Relaxed structures from a DFT study of these cases:
- bulk wurtzite GaN; stress-free
- bulk AlB2-type TiB2; stress-free
- a shorted capacitor of wurtzite GaN (0001) between Ti-ended TiB2(0001) electrodes; 8 cation planes thick, AlB2-type TiB2 strained to fit the film, abrupt single-domain model

They can include metastable forms, forms that only their symmetry keeps from distorting, and reference structures, such as a clean host or a free molecule. Many lattices were held, and may come from another functional. Learned potentials proposed many of the starting structures, and made any amorphous part.

A periodic stack of film and electrode (6 B, 8 Ga, 8 N and 4 Ti atoms), relaxed in r2SCAN+rVV10 with its third lattice vector free:
26
Lattice="3.1813 0 0 -1.5906 2.7551 0 -1.5823 0.9368 32.3289" pbc="T T T"
N -1.605 2.763 1.907
Ga 1.576 0.927 2.556
N 1.577 0.915 4.496
Ga -1.604 2.751 5.148
N -1.602 2.743 7.087
Ga 1.579 0.905 7.737
N 1.583 0.894 9.676
Ga -1.598 2.729 10.326
N -1.601 2.729 12.265
Ga 1.58 0.892 12.915
N 1.584 0.898 14.854
Ga -1.597 2.734 15.53
Ga -1.589 2.758 18.002
N 1.592 0.919 18.988
Ti 0.014 1.856 20.39
B 1.608 0.936 21.948
B -1.578 2.773 21.89
Ti 0.018 1.859 23.485
B 1.61 0.94 25.065
B -1.578 2.777 25.057
Ti 0.015 1.858 26.63
B 1.607 0.943 28.204
B -1.578 2.776 28.2
Ti 0.013 1.861 29.671
N -0.007 1.864 31.66
Ga 1.583 0.946 32.293
